Relaxed surfaces of CoNi (Pm-3m)

Miller indices refer to the conventional cell with roughly a = 2.8 Å. A slab's termination, or an adsorbate's site, needn't be the most stable one. Unless it was free, the lattice is the bulk crystal's, which may come from another functional.

A (211) slab (9 Co and 9 Ni atoms, net moment 24.1 μB), relaxed in r2SCAN with the first 6 atoms held:
18
Lattice="3.9583 0 0 0 4.8479 0 0 0 23.1612" pbc="T T F"
Co 1.979 0 10.438
Ni 1.979 2.424 10.438
Ni 0 0.808 11.581
Co 0 3.232 11.581
Co 1.979 1.616 12.723
Ni 1.979 4.04 12.723
Co 0 0.147 7.339
Ni 0 2.566 7.284
Ni 1.979 1.334 8.041
Co 1.979 3.767 8.091
Co 0 1.325 9.358
Ni 0 3.718 9.359
Co 0 0.291 13.803
Ni 0 2.746 13.803
Ni 1.979 0.282 15.121
Co 1.979 2.697 15.07
Co 0 1.469 15.822
Ni 0 3.898 15.877

A (110) slab (7 Co and 7 Ni atoms, net moment 18.7 μB), relaxed in r2SCAN with the first 6 atoms held:
14
Lattice="2.7989 0 0 0 3.9583 0 0 0 25.8948" pbc="T T F"
Co 0 0 10.968
Ni 1.399 1.979 10.968
Ni 1.399 0 12.947
Co 0 1.979 12.947
Co 0 0 14.927
Ni 1.399 1.979 14.927
Co 0 0 7.067
Ni 1.399 1.979 7.121
Ni 1.399 0 9.002
Co 0 1.979 9.027
Ni 1.399 0 16.893
Co 0 1.979 16.868
Co 0 0 18.828
Ni 1.399 1.979 18.774

A (210) slab (18 Co and 18 Ni atoms, net moment 48.7 μB), relaxed in r2SCAN with the first 14 atoms held:
36
Lattice="2.7989 0 0 0 12.5172 0 0 0 25.2854" pbc="T T F"
Co 0 5.007 10.765
Co 0 11.265 10.765
Ni 1.399 0.626 11.391
Ni 1.399 6.884 11.391
Co 0 2.503 12.017
Co 0 8.762 12.017
Ni 1.399 4.381 12.643
Ni 1.399 10.64 12.643
Co 0 0 13.269
Co 0 6.259 13.269
Ni 1.399 1.878 13.894
Ni 1.399 8.136 13.894
Co 0 3.755 14.52
Co 0 10.014 14.52
Co 0 0.171 7.289
Ni 1.399 7.787 7.622
Ni 1.399 2.022 7.822
Co 0 9.621 8.203
Co 0 3.872 8.486
Ni 1.399 11.49 8.774
Ni 1.399 5.707 8.907
Co 0 0.955 9.487
Co 0 7.553 9.495
Ni 1.399 2.954 10.151
Ni 1.399 9.428 10.171
Ni 1.399 5.808 15.135
Ni 1.399 11.852 15.114
Co 0 1.209 15.791
Co 0 7.807 15.798
Ni 1.399 3.055 16.378
Ni 1.399 9.789 16.512
Co 0 4.89 16.8
Co 0 11.659 17.082
Ni 1.399 6.74 17.463
Ni 1.399 0.975 17.663
Co 0 8.591 17.997

A (111) slab (14 Co and 14 Ni atoms, net moment 37.8 μB), relaxed in r2SCAN with the first 10 atoms held:
28
Lattice="3.9583 0 0 0 6.8559 0 0 0 25.3317" pbc="T T F"
Ni 1.979 1.143 11.05
Ni 0 4.571 11.05
Co 0 0 11.858
Co 1.979 3.428 11.858
Ni 0 2.285 12.666
Ni 1.979 5.713 12.666
Co 1.979 1.143 13.474
Co 0 4.571 13.474
Ni 0 0 14.282
Ni 1.979 3.428 14.282
Co 0 6.35 7.361
Ni 1.979 5.05 7.695
Ni 0 1.946 8.025
Co 1.979 0.571 8.382
Co 0 4.339 8.742
Ni 1.979 3.016 9.144
Ni 0 0.022 9.602
Co 1.979 5.509 10.053
Co 0 2.358 10.288
Co 0 2.212 15.044
Co 1.979 5.917 15.279
Ni 0 4.548 15.73
Ni 1.979 1.554 16.187
Co 0 0.232 16.59
Co 1.979 3.999 16.95
Ni 0 2.624 17.306
Ni 1.979 6.376 17.636
Co 0 5.076 17.971
